Relaxed structures: Si0.625Ge0.34375Sn0.03125/Si on Si(001)

Each layer is strained to the substrate's lattice, and an alloy is one quasirandom cell.

A superlattice of the two layers (Ge18Si76Sn2), relaxed in r2SCAN:
96
Lattice="7.682 0 0 0 7.682 0 0 0 33.1255" pbc="T T T"
Ge 7.673 -0.001 0.714
Si 0.037 3.842 0.714
Ge 3.808 3.875 0.659
Ge 3.857 7.647 0.658
Si 1.925 3.867 2.111
Ge 5.765 3.867 2.073
Ge 1.95 7.657 2.146
Si 5.739 7.654 2.084
Ge 5.644 1.89 3.439
Si 2.037 1.958 3.443
Si 1.923 5.727 3.555
Ge 5.764 5.79 3.552
Sn 0.021 1.92 4.933
Si 3.816 1.925 4.933
Si 0.026 5.76 4.944
Si 3.818 5.757 4.935
Si 3.861 3.848 6.298
Si 3.806 7.676 6.297
Si 7.657 3.957 6.397
Si 0.034 7.564 6.397
Ge 1.939 3.865 7.724
Si 5.74 3.868 7.716
Si 1.937 7.655 7.728
Ge 5.745 7.655 7.72
Si 1.916 1.895 9.065
Si 5.766 1.951 9.065
Si 5.748 5.73 9.134
Si 1.934 5.786 9.131
Ge 0.004 1.946 10.479
Ge 3.838 1.92 10.458
Si 0.005 5.739 10.483
Si 3.837 5.761 10.456
Si 0.039 3.868 11.895
Ge 3.799 3.889 11.872
Ge 3.867 7.634 11.874
Ge 7.66 7.656 11.901
Si 1.912 3.871 13.312
Ge 5.771 3.874 13.258
Ge 1.94 7.653 13.328
Si 5.746 7.653 13.296
Ge 5.653 1.903 14.632
Si 2.025 1.951 14.63
Si 1.915 5.734 14.754
Ge 5.766 5.781 14.758
Sn 0.022 1.921 16.14
Si 3.812 1.929 16.109
Si 3.814 5.755 16.129
Si 0.026 5.76 16.152
Si 3.823 0.001 17.478
Si 3.834 3.842 17.491
Si 0 3.956 17.611
Si 0.011 7.567 17.609
Si 1.944 3.862 18.902
Si 5.731 3.863 18.893
Si 1.947 7.661 18.907
Si 5.729 7.661 18.878
Si 1.922 1.922 20.234
Si 5.757 1.918 20.22
Si 1.954 5.76 20.278
Si 5.724 5.765 20.265
Si 3.843 1.92 21.59
Si 7.678 1.92 21.583
Si 3.842 5.762 21.649
Si 7.678 5.762 21.586
Si 7.68 0.001 22.944
Si 7.679 3.84 22.944
Si 3.842 0.013 22.967
Si 3.843 3.828 22.967
Si 1.915 0.004 24.307
Si 5.766 0.004 24.309
Si 1.916 3.836 24.308
Si 5.765 3.837 24.31
Si 1.918 1.919 25.665
Si 5.764 1.92 25.665
Si 1.921 5.763 25.659
Si 5.762 5.762 25.659
Si -0.001 1.92 27.013
Si 3.843 1.918 27.018
Si 0 5.762 27.013
Si 3.843 5.764 27.018
Si 3.846 0.001 28.381
Si 7.679 0.004 28.363
Si 0.001 3.837 28.362
Si 3.842 3.84 28.369
Si 1.91 0.005 29.717
Si 5.774 0.004 29.737
Si 1.917 3.836 29.717
Si 5.768 3.836 29.717
Si 1.917 1.92 31.081
Si 5.771 1.93 31.094
Si 1.903 5.762 31.057
Si 5.783 5.752 31.073
Si 3.837 1.921 32.427
Si 3.836 5.76 32.364
Si 0.01 1.946 32.457
Si 0.011 5.737 32.453
